Relaxed surfaces of Ba2O9Ta7S (I4mm)

Miller indices refer to the conventional cell with roughly a = 4.2 Å, c = 93.8 Å. A slab's termination, or an adsorbate's site, needn't be the most stable one. Unless it was free, the lattice is the bulk crystal's, which may come from another functional.

A (001) slab (6 Ba, 27 O, 3 S and 21 Ta atoms), relaxed in r2SCAN with the first 49 atoms held:
57
Lattice="4.214 0 0 0 4.214 0 0 0 59.7104" pbc="T T F"
S 0 0 11.203
O 2.107 2.107 14.177
Ba 0 0 14.289
O 2.107 0 16.15
O 0 2.107 16.15
Ta 2.107 2.107 16.25
Ta 2.107 0 18.246
Ta 0 2.107 18.246
O 0 0 18.327
O 2.107 0 20.37
O 0 2.107 20.37
Ta 2.107 2.107 20.364
O 0 0 22.406
Ta 2.107 0 22.496
Ta 0 2.107 22.496
Ta 2.107 2.107 24.456
O 2.107 0 24.589
O 0 2.107 24.589
Ba 0 0 26.553
O 2.107 2.107 26.556
O 2.107 0 28.521
O 0 2.107 28.521
Ta 2.107 2.107 28.651
Ta 2.107 0 30.614
Ta 0 2.107 30.614
O 0 0 30.703
O 2.107 0 32.74
O 0 2.107 32.74
Ta 2.107 2.107 32.739
O 0 0 34.776
Ta 2.107 0 34.866
Ta 0 2.107 34.866
Ta 2.107 2.107 36.826
O 2.107 0 36.96
O 0 2.107 36.96
Ba 0 0 38.922
O 2.107 2.107 38.927
O 2.107 0 40.892
O 0 2.107 40.892
Ta 2.107 2.107 41.021
Ta 2.107 0 42.985
Ta 0 2.107 42.985
O 0 0 43.075
O 2.107 0 45.111
O 0 2.107 45.111
Ta 2.107 2.107 45.11
O 0 0 47.144
Ta 2.107 0 47.239
Ta 0 2.107 47.239
Ba 0 0 8.005
S 2.107 2.107 8.13
Ba 2.107 2.107 11.391
Ta 2.107 2.107 49.204
O 2.107 0 49.314
O 0 2.107 49.314
Ba 0 0 51.349
S 2.107 2.107 51.816

A (101) slab (18 Ba, 81 O, 9 S and 63 Ta atoms), relaxed in r2SCAN with the first 61 atoms held:
171
Lattice="4.214 0 0 -2.107 47.0746 0 0 0 28.2991" pbc="T T F"
Ba 2.107 19.05 11.979
O 2.107 21.959 12.11
O 0 23.931 12.198
Ta 2.107 24.03 12.203
Ta 0 26.024 12.292
O 0 28.147 12.387
Ta 2.107 28.14 12.387
Ta 0 30.27 12.482
Ta 2.107 32.228 12.57
O 0 32.362 12.576
O 2.107 34.326 12.664
O 0 36.289 12.752
Ta 2.107 36.419 12.758
Ta 0 38.38 12.846
O 0 40.504 12.941
Ta 2.107 40.503 12.941
Ta 0 42.628 13.036
Ta 2.107 44.586 13.124
O 0 44.72 13.13
O 2.107 46.685 13.218
O 2.107 1.573 13.306
Ta 0 1.702 13.311
Ta 2.107 3.664 13.399
Ta 0 5.787 13.494
O 2.107 5.787 13.494
Ta 2.107 7.914 13.59
Ta 0 9.861 13.677
O 2.107 9.988 13.683
S 0 12.481 13.794
Ba 0 15.594 13.934
S 0 18.894 14.082
Ba 0 21.978 14.22
O 2.107 23.836 14.303
Ta 2.107 25.93 14.397
O 0 26.011 14.4
O 2.107 28.052 14.492
O 0 30.086 14.583
Ta 2.107 30.176 14.587
O 2.107 32.267 14.681
Ba 0 34.229 14.769
O 2.107 36.195 14.857
Ta 2.107 38.286 14.95
O 0 38.374 14.954
O 2.107 40.41 15.046
O 0 42.444 15.137
Ta 2.107 42.534 15.141
O 2.107 44.625 15.234
Ba 0 46.586 15.322
O 0 1.479 15.41
Ta 0 3.569 15.504
O 2.107 3.66 15.508
O 0 5.693 15.599
O 2.107 7.725 15.69
Ta 0 7.819 15.695
O 0 9.893 15.787
Ba 2.107 11.947 15.879
S 2.107 15.613 16.044
Ba 2.107 18.861 16.189
O 2.107 21.771 16.32
O 0 23.742 16.408
Ta 2.107 23.842 16.412
O 0 24.345 7.791
O 0 28.447 7.855
O 2.107 22.415 8.137
Ta 2.107 24.305 8.109
Ta 0 26.36 8.198
Ta 2.107 28.375 8.226
O 0 32.569 8.33
Ta 0 30.499 8.365
O 0 40.711 8.431
Ta 2.107 32.477 8.474
O 0 36.535 8.487
O 2.107 34.538 8.556
Ta 2.107 36.598 8.648
Ta 0 38.595 8.724
Ta 2.107 40.692 8.781
Ta 0 42.793 8.912
O 0 44.867 8.866
O 2.107 5.938 8.976
Ta 2.107 44.789 9.019
O 2.107 1.774 9.05
O 2.107 46.854 9.118
Ta 0 1.845 9.209
S 0 12.458 9.185
Ta 2.107 3.836 9.279
Ta 0 5.95 9.334
O 2.107 10.041 9.365
Ta 2.107 8.005 9.476
Ta 0 9.996 9.525
Ba 0 15.795 9.472
Ba 0 21.829 9.598
S 0 18.761 9.82
O 2.107 24.127 10.085
Ta 2.107 26.203 10.133
O 0 26.28 10.211
O 2.107 28.307 10.278
Ta 2.107 30.393 10.32
O 0 30.288 10.376
O 2.107 32.493 10.474
Ba 0 34.44 10.523
O 2.107 36.391 10.638
Ta 2.107 38.496 10.677
O 0 38.581 10.747
O 2.107 40.602 10.818
O 0 42.618 10.927
Ta 2.107 42.711 10.865
O 2.107 44.811 11.018
Ba 0 46.77 11.075
O 0 1.651 11.198
Ta 0 3.758 11.233
O 2.107 3.846 11.3
O 0 5.86 11.373
Ta 0 7.976 11.432
Ba 2.107 12.241 11.428
O 2.107 7.876 11.488
O 0 10.075 11.521
S 2.107 15.547 11.567
O 0 27.956 16.518
Ta 0 25.838 16.55
Ta 2.107 27.943 16.664
Ta 0 30.065 16.745
O 0 32.173 16.745
Ta 2.107 32.02 16.812
O 0 36.098 16.919
O 2.107 34.13 16.964
Ta 2.107 36.245 17
Ta 0 38.198 17.11
O 0 40.317 17.072
Ta 2.107 40.31 17.22
Ta 0 42.423 17.3
O 0 44.531 17.297
Ta 2.107 44.377 17.363
O 2.107 1.374 17.468
Ta 0 1.521 17.546
O 2.107 46.483 17.509
O 2.107 5.589 17.625
Ta 2.107 3.473 17.662
Ta 0 5.581 17.771
Ta 2.107 7.693 17.854
Ta 0 9.628 17.92
O 2.107 9.787 17.889
S 0 12.214 18.212
Ba 0 15.239 18.395
Ba 0 22.019 18.418
O 2.107 23.687 18.463
Ta 2.107 25.767 18.459
O 0 25.73 18.604
S 0 18.774 18.743
O 2.107 27.849 18.693
Ta 2.107 29.975 18.656
O 0 29.95 18.792
O 2.107 32.012 18.84
Ba 0 34.052 18.823
O 2.107 36.066 19.019
Ta 2.107 38.117 19.022
O 0 38.122 19.159
O 2.107 40.219 19.247
Ta 2.107 42.332 19.212
O 0 42.315 19.347
O 2.107 44.375 19.391
Ba 0 46.4 19.375
O 0 1.333 19.57
Ta 0 3.376 19.573
O 2.107 3.39 19.712
O 0 5.482 19.805
Ta 0 7.563 19.766
O 2.107 7.576 19.911
O 0 9.615 19.987
Ba 2.107 11.368 20.233
S 2.107 15.098 20.59
Ba 2.107 17.968 20.817

A (101) slab (18 Ba, 81 O, 9 S and 63 Ta atoms), relaxed in r2SCAN with the first 60 atoms held:
171
Lattice="4.214 0 0 -2.107 47.0746 0 0 0 28.2652" pbc="T T F"
O 0 10.082 11.854
Ba 2.107 12.136 11.946
S 2.107 15.802 12.11
Ba 2.107 19.05 12.255
O 2.107 21.959 12.386
O 0 23.931 12.474
Ta 2.107 24.03 12.478
Ta 0 26.024 12.568
O 0 28.147 12.663
Ta 2.107 28.14 12.663
Ta 0 30.27 12.758
Ta 2.107 32.228 12.846
O 0 32.362 12.852
O 2.107 34.326 12.94
O 0 36.289 13.028
Ta 2.107 36.419 13.034
Ta 0 38.38 13.121
O 0 40.504 13.217
Ta 2.107 40.503 13.217
Ta 0 42.628 13.312
Ta 2.107 44.586 13.399
O 0 44.72 13.405
O 2.107 46.685 13.493
O 2.107 1.573 13.581
Ta 0 1.702 13.587
Ta 2.107 3.664 13.675
Ta 0 5.787 13.77
O 2.107 5.787 13.77
Ta 2.107 7.914 13.866
Ta 0 9.861 13.953
O 2.107 9.988 13.958
S 0 12.481 14.07
Ba 0 15.594 14.21
S 0 18.894 14.357
Ba 0 21.978 14.496
O 2.107 23.836 14.579
Ta 2.107 25.93 14.673
O 0 26.011 14.676
O 2.107 28.052 14.768
O 0 30.086 14.859
Ta 2.107 30.176 14.863
O 2.107 32.267 14.957
Ba 0 34.229 15.045
O 2.107 36.195 15.133
Ta 2.107 38.286 15.226
O 0 38.374 15.23
O 2.107 40.41 15.321
O 0 42.444 15.413
Ta 2.107 42.534 15.417
O 2.107 44.625 15.51
Ba 0 46.586 15.598
O 0 1.479 15.686
Ta 0 3.569 15.78
O 2.107 3.66 15.784
O 0 5.693 15.875
O 2.107 7.725 15.966
Ta 0 7.819 15.97
O 0 9.893 16.063
Ba 2.107 11.947 16.155
S 2.107 15.613 16.32
S 2.107 16.615 7.598
Ba 2.107 19.384 7.75
O 0 24.281 8.125
O 0 28.419 8.136
O 2.107 22.338 8.378
Ta 2.107 24.264 8.367
Ta 0 26.323 8.459
Ta 2.107 28.363 8.502
Ta 0 30.481 8.637
O 0 32.553 8.601
Ta 2.107 32.465 8.748
O 0 40.706 8.706
O 2.107 34.529 8.834
O 0 36.528 8.764
Ta 2.107 36.591 8.925
Ta 0 38.59 9
Ta 2.107 40.69 9.057
O 0 44.862 9.138
O 2.107 5.919 9.243
Ta 0 42.788 9.188
O 2.107 1.763 9.33
Ta 2.107 44.785 9.293
O 2.107 46.848 9.392
Ta 0 1.837 9.489
Ba 0 15.712 9.461
Ta 2.107 3.824 9.556
Ta 0 5.951 9.611
O 2.107 9.998 9.623
S 0 12.381 9.636
Ta 2.107 7.978 9.767
Ta 0 10.009 9.846
S 0 19.202 9.915
Ba 0 22.156 10.221
O 2.107 24.101 10.355
Ta 2.107 26.187 10.402
O 0 26.254 10.476
O 2.107 28.289 10.548
Ta 2.107 30.381 10.592
O 0 30.279 10.65
O 2.107 32.481 10.747
Ba 0 34.434 10.797
O 2.107 36.388 10.914
Ta 2.107 38.493 10.952
O 0 38.579 11.022
O 2.107 40.599 11.094
Ta 2.107 42.708 11.14
O 0 42.617 11.203
O 2.107 44.809 11.292
Ba 0 46.765 11.351
O 0 1.645 11.475
Ta 0 3.753 11.513
O 2.107 3.845 11.576
O 0 5.85 11.654
Ta 0 7.964 11.721
O 2.107 7.862 11.775
O 0 23.753 16.649
Ba 2.107 18.965 16.672
Ta 2.107 23.878 16.732
O 2.107 21.77 16.775
Ta 0 25.853 16.833
O 0 27.968 16.792
Ta 2.107 27.958 16.937
Ta 0 30.074 17.022
O 0 32.181 17.018
Ta 2.107 32.027 17.085
O 2.107 34.134 17.236
O 0 36.099 17.195
Ta 2.107 36.247 17.275
O 0 40.317 17.348
Ta 0 38.199 17.386
Ta 2.107 40.31 17.496
Ta 0 42.422 17.576
Ta 2.107 44.375 17.638
O 0 44.529 17.573
O 2.107 1.366 17.739
Ta 0 1.514 17.817
O 2.107 46.479 17.78
Ta 2.107 3.463 17.936
O 2.107 5.581 17.897
Ta 0 5.567 18.039
Ta 2.107 7.683 18.117
Ta 0 9.627 18.179
O 2.107 9.785 18.168
Ba 0 15.653 18.485
S 0 12.319 18.628
Ba 0 21.901 18.651
Ta 2.107 25.787 18.745
S 0 18.712 18.834
O 2.107 23.735 18.768
O 0 25.774 18.884
Ta 2.107 29.989 18.933
O 2.107 27.875 18.968
O 0 29.966 19.068
O 2.107 32.026 19.115
Ba 0 34.054 19.1
O 2.107 36.067 19.295
Ta 2.107 38.117 19.298
O 0 38.123 19.435
O 2.107 40.219 19.523
Ta 2.107 42.332 19.488
O 0 42.314 19.623
O 2.107 44.374 19.667
Ba 0 46.393 19.651
O 0 1.32 19.843
Ta 0 3.358 19.846
O 2.107 3.377 19.986
Ta 0 7.519 20.025
O 0 5.464 20.083
O 2.107 7.577 20.182
O 0 9.565 20.257
Ba 2.107 11.048 20.573

A (103) slab (18 Ba, 81 O, 9 S and 63 Ta atoms), relaxed in r2SCAN with the first 63 atoms held:
171
Lattice="4.214 0 0 -2.107 47.4503 0 0 0 28.18" pbc="T T F"
O 2.107 27.643 11.805
Ta 2.107 44.233 11.909
O 0 44.366 11.927
O 0 29.661 12.076
Ta 2.107 29.75 12.088
S 2.107 15.115 12.247
O 2.107 46.315 12.189
O 2.107 31.825 12.367
O 2.107 0.812 12.451
Ta 0 0.94 12.468
Ba 0 33.77 12.629
Ta 2.107 2.886 12.73
Ba 2.107 18.338 12.681
O 2.107 35.721 12.891
Ta 0 4.993 13.013
O 2.107 4.993 13.013
O 2.107 21.224 13.068
Ta 2.107 37.795 13.17
O 0 37.883 13.182
Ta 2.107 7.103 13.296
O 0 23.18 13.331
Ta 2.107 23.279 13.345
O 2.107 39.903 13.453
Ta 0 9.034 13.556
O 2.107 9.16 13.573
Ta 0 25.257 13.611
O 0 41.92 13.724
Ta 2.107 42.01 13.736
S 0 11.633 13.905
O 0 27.362 13.894
Ta 2.107 27.356 13.893
O 2.107 44.085 14.015
Ta 0 29.469 14.177
Ba 0 14.723 14.321
Ba 0 46.03 14.277
Ta 2.107 31.412 14.438
O 0 0.531 14.539
O 0 31.544 14.456
O 2.107 33.493 14.718
Ta 0 2.606 14.818
O 2.107 2.696 14.83
S 0 17.996 14.761
O 0 35.44 14.979
Ta 2.107 35.569 14.997
O 0 4.712 15.101
Ba 0 21.055 15.172
Ta 0 37.515 15.258
O 2.107 6.728 15.372
Ta 0 6.822 15.385
O 2.107 22.899 15.42
O 0 39.622 15.541
Ta 2.107 39.621 15.541
O 0 8.879 15.661
Ta 2.107 24.976 15.699
O 0 25.056 15.71
Ta 0 41.729 15.825
Ba 2.107 10.917 15.935
O 2.107 27.082 15.982
Ta 2.107 43.672 16.086
O 0 43.804 16.104
O 0 29.099 16.253
Ta 2.107 29.188 16.265
O 2.107 45.754 16.366
S 2.107 16.432 7.724
O 0 30.422 7.868
Ta 2.107 30.496 8.014
O 2.107 1.579 8.112
Ba 2.107 19.192 8.222
O 2.107 47.096 8.178
O 2.107 32.448 8.272
Ta 0 1.498 8.414
O 2.107 5.64 8.496
Ba 0 34.382 8.622
Ta 2.107 3.548 8.684
O 2.107 36.312 8.782
Ta 0 5.561 8.882
O 0 38.36 9
O 2.107 21.896 9.119
O 0 23.836 9.063
Ta 2.107 38.339 9.135
Ta 2.107 7.614 9.228
O 2.107 9.64 9.307
S 0 12.01 9.32
Ta 2.107 23.832 9.294
O 2.107 40.431 9.289
Ta 0 9.6 9.486
Ba 0 15.377 9.457
Ta 0 25.852 9.562
O 0 42.522 9.57
Ba 0 46.235 9.649
O 0 27.927 9.653
Ta 2.107 27.957 9.746
Ta 2.107 42.493 9.71
Ta 0 30.038 9.916
O 2.107 44.492 9.891
Ta 2.107 31.984 10.272
O 0 32.103 10.341
O 0 1.159 10.361
S 0 18.677 10.352
O 2.107 34.064 10.52
Ta 0 3.231 10.606
O 2.107 3.31 10.679
Ta 2.107 36.153 10.812
O 0 5.307 10.927
O 0 35.988 10.852
Ba 0 21.597 10.958
Ta 0 38.087 11.03
O 2.107 7.265 11.208
Ta 0 7.382 11.172
O 2.107 23.496 11.248
Ta 2.107 40.172 11.311
O 0 40.158 11.449
O 0 9.467 11.459
Ba 2.107 11.855 11.532
Ta 2.107 25.575 11.509
O 0 25.635 11.56
Ta 0 42.278 11.603
O 2.107 31.287 16.538
O 2.107 0.252 16.57
Ta 0 0.388 16.64
S 2.107 14.405 16.751
Ba 0 33.214 16.837
Ta 2.107 2.315 16.951
O 2.107 4.423 17.102
Ba 2.107 17.778 17.101
O 2.107 35.142 17.064
Ta 0 4.395 17.239
O 2.107 20.609 17.33
O 0 22.607 17.434
Ta 2.107 37.216 17.396
O 0 37.32 17.352
Ta 2.107 6.494 17.511
Ta 2.107 22.696 17.51
O 2.107 39.316 17.643
Ta 0 8.424 17.752
O 2.107 8.577 17.753
Ta 0 24.682 17.838
O 0 41.293 17.88
Ta 2.107 41.395 17.963
Ta 2.107 26.829 18.229
O 0 26.852 18.153
Ta 0 28.951 18.238
O 2.107 43.522 18.245
Ba 0 45.663 18.435
S 0 11.024 18.46
Ta 2.107 30.904 18.491
O 0 0.013 18.647
O 0 30.976 18.673
Ta 0 2.043 18.843
Ba 0 14.345 18.821
O 2.107 32.945 18.784
O 2.107 2.032 18.984
Ta 2.107 34.983 19.06
S 0 17.422 19.239
O 0 34.881 19.192
O 0 4.107 19.267
Ba 0 20.565 19.293
Ta 0 36.941 19.338
Ta 0 6.158 19.397
O 2.107 22.278 19.543
O 2.107 6.197 19.557
Ta 2.107 24.301 19.713
Ta 2.107 39.012 19.663
O 0 8.162 19.818
O 0 24.295 19.843
Ta 0 41.058 19.88
O 2.107 26.283 20.021
O 0 38.953 20.001
Ta 2.107 42.972 20.159
Ba 2.107 9.613 20.271
O 0 43.063 20.412

A (103) slab (18 Ba, 81 O, 9 S and 63 Ta atoms), relaxed in r2SCAN with the first 64 atoms held:
171
Lattice="4.214 0 0 -2.107 47.4503 0 0 0 28.2738" pbc="T T F"
O 2.107 35.16 11.899
Ta 0 4.432 12.021
O 2.107 4.432 12.021
O 2.107 20.663 12.076
Ta 2.107 37.234 12.178
O 0 37.322 12.19
Ta 2.107 6.541 12.304
O 0 22.619 12.339
Ta 2.107 22.717 12.353
O 2.107 39.341 12.461
Ta 0 8.473 12.564
O 2.107 8.599 12.581
Ta 0 24.695 12.619
O 0 41.359 12.732
Ta 2.107 41.449 12.744
S 0 11.072 12.913
O 0 26.801 12.902
Ta 2.107 26.795 12.901
O 2.107 43.523 13.023
Ta 0 28.908 13.185
Ba 0 14.161 13.329
Ba 0 45.468 13.285
Ta 2.107 30.851 13.446
O 0 30.983 13.464
O 2.107 47.42 13.547
O 2.107 32.931 13.726
Ta 0 2.044 13.826
O 2.107 2.134 13.838
S 0 17.435 13.769
O 0 34.879 13.987
Ta 2.107 35.008 14.005
O 0 4.151 14.109
Ba 0 20.494 14.18
Ta 0 36.953 14.266
O 2.107 6.167 14.38
Ta 0 6.26 14.393
O 2.107 22.338 14.428
O 0 39.061 14.549
Ta 2.107 39.059 14.549
O 0 8.318 14.669
Ta 2.107 24.415 14.707
O 0 24.495 14.718
Ta 0 41.168 14.833
Ba 2.107 10.356 14.943
O 2.107 26.52 14.99
Ta 2.107 43.11 15.094
O 0 43.243 15.112
O 0 28.538 15.261
Ta 2.107 28.627 15.273
S 2.107 13.993 15.432
O 2.107 45.192 15.374
O 2.107 30.702 15.552
O 0 47.14 15.635
Ta 2.107 47.268 15.653
Ba 0 32.648 15.813
Ta 2.107 1.763 15.914
Ba 2.107 17.215 15.865
O 2.107 34.598 16.076
Ta 0 3.87 16.197
O 2.107 3.87 16.197
O 2.107 20.101 16.253
Ta 2.107 36.673 16.354
O 0 36.761 16.366
Ta 2.107 5.98 16.481
O 0 23.438 7.98
O 0 37.876 7.995
O 2.107 21.512 8.078
Ta 2.107 7.316 8.248
Ta 2.107 37.973 8.188
S 0 11.59 8.336
Ta 2.107 23.402 8.279
O 2.107 39.958 8.27
O 0 27.497 8.403
Ta 0 9.123 8.591
O 2.107 9.242 8.578
Ta 0 25.402 8.576
O 0 41.996 8.586
Ta 2.107 42.022 8.733
Ta 2.107 27.399 8.775
Ba 0 14.79 8.853
O 2.107 44.035 8.899
Ta 0 29.478 9.107
O 0 31.535 9.226
S 0 17.755 9.306
Ba 0 46.026 9.268
O 0 0.582 9.424
Ba 0 20.829 9.421
Ta 2.107 31.411 9.356
O 2.107 33.462 9.547
O 2.107 2.641 9.657
Ta 0 2.585 9.791
Ta 2.107 35.417 9.903
O 0 4.7 9.975
O 0 35.373 9.967
Ta 0 37.457 10.005
Ta 0 6.738 10.169
O 2.107 6.679 10.169
O 2.107 23.001 10.228
Ta 2.107 39.594 10.318
O 0 8.902 10.539
Ta 2.107 25.062 10.491
O 0 39.585 10.457
Ba 2.107 11.182 10.585
O 0 25.138 10.57
Ta 0 41.72 10.615
O 2.107 27.145 10.814
S 2.107 14.416 10.946
Ta 2.107 43.669 10.908
Ta 2.107 29.216 11.048
O 0 43.8 10.989
O 0 29.102 11.091
O 2.107 45.766 11.122
Ba 2.107 17.931 11.431
O 2.107 31.299 11.37
O 2.107 0.245 11.504
Ta 0 0.406 11.454
Ba 0 33.195 11.646
Ta 2.107 2.346 11.69
O 0 22.08 16.47
Ta 2.107 22.203 16.531
O 2.107 38.786 16.648
Ta 0 7.897 16.736
O 2.107 8.055 16.734
Ta 0 24.151 16.843
O 0 40.787 16.904
O 0 26.26 17.001
Ta 2.107 40.86 16.974
Ta 2.107 26.236 17.147
O 2.107 42.955 17.202
S 0 10.438 17.258
Ta 0 28.343 17.411
Ba 0 44.898 17.491
Ta 2.107 30.293 17.628
O 0 30.439 17.59
Ba 0 13.424 17.717
O 2.107 46.85 17.71
O 2.107 32.402 17.794
O 2.107 1.519 17.986
Ta 0 1.484 18.068
O 0 34.388 18.236
O 0 3.595 18.296
Ba 0 20.156 18.296
Ta 2.107 34.422 18.324
Ta 0 36.474 18.341
S 0 16.875 18.448
O 2.107 5.69 18.536
Ta 0 5.758 18.517
O 2.107 21.845 18.55
Ta 2.107 23.915 18.742
Ta 2.107 38.503 18.666
O 0 7.729 18.818
O 0 23.866 18.881
Ta 0 40.597 18.915
O 0 38.468 19.038
Ba 2.107 9.485 19.237
O 2.107 25.97 19.159
Ta 2.107 42.576 19.163
Ta 2.107 28.095 19.304
O 0 42.625 19.342
O 0 28.061 19.44
O 2.107 44.612 19.437
O 2.107 30.114 19.649
Ta 2.107 46.657 19.697
O 0 46.548 19.827
S 2.107 12.986 19.888
Ba 0 32.103 19.882
Ta 2.107 1.188 19.973
O 2.107 33.834 20.077
Ta 0 3.182 20.242
Ba 2.107 15.837 20.408
O 2.107 3.116 20.656

A (116) slab (24 Ba, 108 O, 12 S and 84 Ta atoms), relaxed in r2SCAN with the first 90 atoms held:
228
Lattice="5.9595 0 0 0 47.8695 0 0 0 28.4483" pbc="T T F"
Ta 1.49 7.875 12.013
Ta 4.47 7.875 12.013
S 2.98 15.818 12.006
O 1.49 24.09 12.062
O 4.47 24.09 12.062
Ta 0 32.528 12.149
O 1.49 40.945 12.232
O 4.47 40.945 12.232
Ta 2.98 1.489 12.315
O 1.49 9.914 12.4
O 4.47 9.914 12.4
Ta 1.49 26.149 12.453
Ta 4.47 26.149 12.453
O 0 34.59 12.541
Ba 2.98 34.588 12.541
S 0 18.951 12.602
Ba 2.98 19.012 12.613
Ta 1.49 43.033 12.629
Ta 4.47 43.033 12.629
O 0 3.507 12.699
O 1.49 28.236 12.85
O 4.47 28.236 12.85
Ta 0 36.649 12.932
O 1.49 45.09 13.02
O 4.47 45.09 13.02
Ta 2.98 5.506 13.079
O 2.98 21.873 13.157
Ba 0 21.984 13.178
Ta 1.49 30.324 13.247
Ta 4.47 30.324 13.247
O 2.98 38.664 13.316
O 0 7.504 13.459
Ta 2.98 23.91 13.544
O 1.49 32.381 13.638
O 4.47 32.381 13.638
Ta 0 40.665 13.696
O 1.49 1.083 13.755
O 4.47 1.083 13.755
Ta 2.98 9.511 13.84
O 0 25.95 13.932
Ta 1.49 3.139 14.146
Ta 4.47 3.139 14.146
O 2.98 42.666 14.076
Ba 0 11.656 14.248
S 2.98 12.088 14.33
Ta 2.98 27.951 14.312
O 1.49 36.243 14.372
O 4.47 36.243 14.372
O 1.49 5.228 14.543
O 4.47 5.228 14.543
Ta 0 44.681 14.459
O 0 29.957 14.694
Ta 1.49 38.299 14.763
Ta 4.47 38.299 14.763
Ta 1.49 7.319 14.94
Ta 4.47 7.319 14.94
Ba 2.98 15.15 14.912
S 0 15.261 14.933
O 0 46.744 14.851
Ba 2.98 46.739 14.851
O 1.49 23.533 14.989
O 4.47 23.533 14.989
Ta 2.98 31.972 15.077
Ta 0 0.932 15.243
O 1.49 40.388 15.16
O 4.47 40.388 15.16
O 1.49 9.358 15.328
O 4.47 9.358 15.328
Ta 1.49 25.592 15.38
Ta 4.47 25.592 15.38
S 2.98 18.395 15.529
Ba 0 18.455 15.54
Ba 0 34.031 15.468
O 2.98 34.034 15.469
O 2.98 2.95 15.626
Ta 1.49 42.477 15.557
Ta 4.47 42.477 15.557
O 1.49 27.679 15.777
O 4.47 27.679 15.777
Ta 2.98 36.092 15.86
O 1.49 44.533 15.948
O 4.47 44.533 15.948
Ta 0 4.949 16.006
O 0 21.316 16.084
Ba 2.98 21.427 16.105
Ta 1.49 29.767 16.174
Ta 4.47 29.767 16.174
O 0 38.108 16.243
O 2.98 6.948 16.386
Ta 0 23.353 16.471
S 2.98 12.462 7.017
O 1.48 2.341 7.998
O 4.479 2.341 7.998
Ba 0 12.797 8.052
Ta 2.98 10.428 8.223
O 0 26.972 8.203
Ta 1.434 4.267 8.411
Ta 4.525 4.267 8.411
S 0 15.85 8.637
O 1.493 37.472 8.638
O 4.466 37.472 8.638
Ba 2.98 0.371 8.699
O 1.461 6.352 8.67
O 4.498 6.352 8.67
Ta 2.98 29.314 8.671
O 0 47.769 8.746
Ba 2.98 16.504 8.813
Ta 1.563 39.397 9.014
Ta 4.397 39.397 9.014
Ta 1.476 8.283 9.095
Ta 4.483 8.283 9.095
Ta 0 45.888 9.063
Ta 0 2.08 9.319
O 1.471 24.72 9.283
O 4.488 24.72 9.283
O 1.501 41.515 9.285
O 4.459 41.515 9.285
S 2.98 19.516 9.409
Ta 2.98 33.005 9.428
Ba 0 35.465 9.422
O 1.547 10.448 9.542
O 4.413 10.448 9.542
Ba 0 20.033 9.527
Ta 1.419 26.678 9.485
Ta 4.54 26.678 9.485
O 2.98 34.995 9.463
Ta 1.503 43.429 9.718
Ta 4.456 43.429 9.718
O 2.98 4.078 9.814
O 1.493 28.811 9.905
O 4.467 28.811 9.905
Ta 2.98 37.205 9.949
Ta 0 6.022 10.138
Ba 2.98 22.757 10.13
O 1.515 45.62 10.159
O 4.444 45.62 10.159
O 0 22.39 10.373
Ta 1.515 30.844 10.375
Ta 4.445 30.844 10.375
O 0 39.248 10.43
O 2.98 8.037 10.55
Ta 0 24.442 10.591
O 1.483 32.931 10.702
O 4.477 32.931 10.702
Ta 2.98 41.212 10.748
O 1.507 1.615 10.819
O 4.452 1.615 10.819
Ta 0 10.011 10.887
O 2.98 26.493 11.01
Ta 1.451 3.693 11.187
Ta 4.508 3.693 11.187
S 0 12.666 11.17
O 0 43.246 11.181
Ba 2.98 12.204 11.335
Ta 0 28.456 11.358
O 1.474 36.776 11.451
O 4.485 36.776 11.451
O 1.487 5.775 11.642
O 4.473 5.775 11.642
Ta 2.98 45.214 11.568
Ba 0 15.726 11.812
O 2.98 30.512 11.814
Ta 1.521 38.854 11.802
Ta 4.438 38.854 11.802
O 2.98 47.278 11.994
Ba 0 47.364 12.09
O 1.496 31.841 16.527
O 4.463 31.841 16.527
Ta 2.98 40.181 16.626
O 1.456 0.488 16.676
O 4.504 0.488 16.676
Ta 0 8.944 16.794
O 2.98 25.363 16.827
O 0 42.147 16.982
Ta 1.466 2.566 17.125
Ta 4.493 2.566 17.125
Ta 0 27.433 17.251
O 1.537 35.683 17.306
O 4.423 35.683 17.306
O 1.529 4.657 17.402
O 4.431 4.657 17.402
S 0 11.491 17.36
Ta 2.98 44.125 17.417
Ba 2.98 10.757 17.517
O 2.98 29.413 17.592
Ta 1.514 37.772 17.737
Ta 4.445 37.772 17.737
Ta 2.98 0.348 17.898
Ta 1.418 6.752 17.906
Ta 4.542 6.752 17.906
O 1.499 22.995 17.852
O 4.46 22.995 17.852
O 2.98 46.238 17.858
Ba 0 14.421 17.959
Ta 0 31.392 18.038
O 1.447 39.862 18.013
O 4.513 39.862 18.013
Ba 0 45.868 17.951
O 1.476 8.689 18.115
O 4.484 8.689 18.115
S 2.98 14.866 18.155
Ta 1.431 25.192 18.289
Ta 4.528 25.192 18.289
O 0 2.492 18.392
O 0 33.539 18.524
Ta 0 35.475 18.475
Ta 1.562 41.948 18.527
Ta 4.398 41.948 18.527
Ba 2.98 33.105 18.626
Ta 2.98 4.344 18.711
Ba 2.98 17.775 18.716
O 1.483 27.108 18.682
O 4.476 27.108 18.682
O 1.49 43.902 18.723
O 4.47 43.902 18.723
S 0 18.529 18.848
O 2.98 37.71 19.007
Ta 1.392 29.194 19.08
Ta 4.567 29.194 19.08
O 0 6.41 19.186
Ta 2.98 23.014 19.183
O 1.491 31.17 19.316
O 4.469 31.17 19.316
Ta 0 39.558 19.328
Ba 0 21.46 19.814
O 2.98 41.621 19.811
O 0 28.908 20.38
O 2.98 21.971 20.669
